Relaxed structures from a DFT study of the reaction CCHCHCCHC* → CHCCHCHC* + C* on Rh(111) precovered with 3.0 I per nm²

They can include metastable forms and reference structures, such as a clean host or a free molecule. Learned potentials proposed many of the starting structures, and made any amorphous part.

A slab (I3Rh64), relaxed in rev-vdW-DF2 with the first 32 atoms held:
67
Lattice="10.7803 0 0 -5.3901 9.336 0 0 0 25" pbc="T T F"
Rh 0 1.556 6
Rh 2.695 1.556 6
Rh 5.39 1.556 6
Rh 8.085 1.556 6
Rh -1.347 3.89 6
Rh 1.347 3.89 6
Rh 4.043 3.89 6
Rh 6.738 3.89 6
Rh -2.695 6.224 6
Rh 0 6.224 6
Rh 2.695 6.224 6
Rh 5.39 6.224 6
Rh -4.043 8.558 6
Rh -1.348 8.558 6
Rh 1.348 8.558 6
Rh 4.043 8.558 6
Rh 1.347 0.778 8.2
Rh 4.043 0.778 8.2
Rh 6.738 0.778 8.2
Rh 9.433 0.778 8.2
Rh 0 3.112 8.2
Rh 2.695 3.112 8.2
Rh 5.39 3.112 8.2
Rh 8.085 3.112 8.2
Rh -1.347 5.446 8.2
Rh 1.347 5.446 8.2
Rh 4.043 5.446 8.2
Rh 6.738 5.446 8.2
Rh -2.695 7.78 8.2
Rh 0 7.78 8.2
Rh 2.695 7.78 8.2
Rh 5.39 7.78 8.2
Rh 2.688 0.007 10.381
Rh 5.377 0.002 10.389
Rh -1.348 2.337 10.357
Rh 1.356 2.343 10.389
Rh 4.038 2.337 10.37
Rh 6.728 2.332 10.364
Rh 0.005 4.672 10.364
Rh 2.696 4.668 10.381
Rh 5.378 4.67 10.371
Rh 8.078 4.674 10.371
Rh -1.347 7.005 10.377
Rh 1.341 7.001 10.369
Rh 4.031 6.996 10.377
Rh 6.733 7.006 10.363
Rh -5.384 9.332 10.369
Rh 2.688 9.335 10.355
Rh -0.029 1.558 12.525
Rh 8.094 1.553 12.521
Rh -1.376 3.863 12.521
Rh 6.756 3.892 12.512
Rh -0.03 6.239 12.548
Rh 5.37 6.224 12.525
Rh 1.365 8.584 12.528
Rh 4.03 8.573 12.521
Rh 5.431 1.542 12.577
Rh 2.666 1.568 12.574
Rh 1.312 3.859 12.559
Rh 4.064 3.911 12.569
Rh -2.712 6.173 12.553
Rh 2.73 6.263 12.567
Rh -4.106 8.586 12.565
Rh -1.322 8.562 12.552
I 4.116 2.345 14.733
I 1.308 5.494 14.706
I -2.768 7.734 14.698
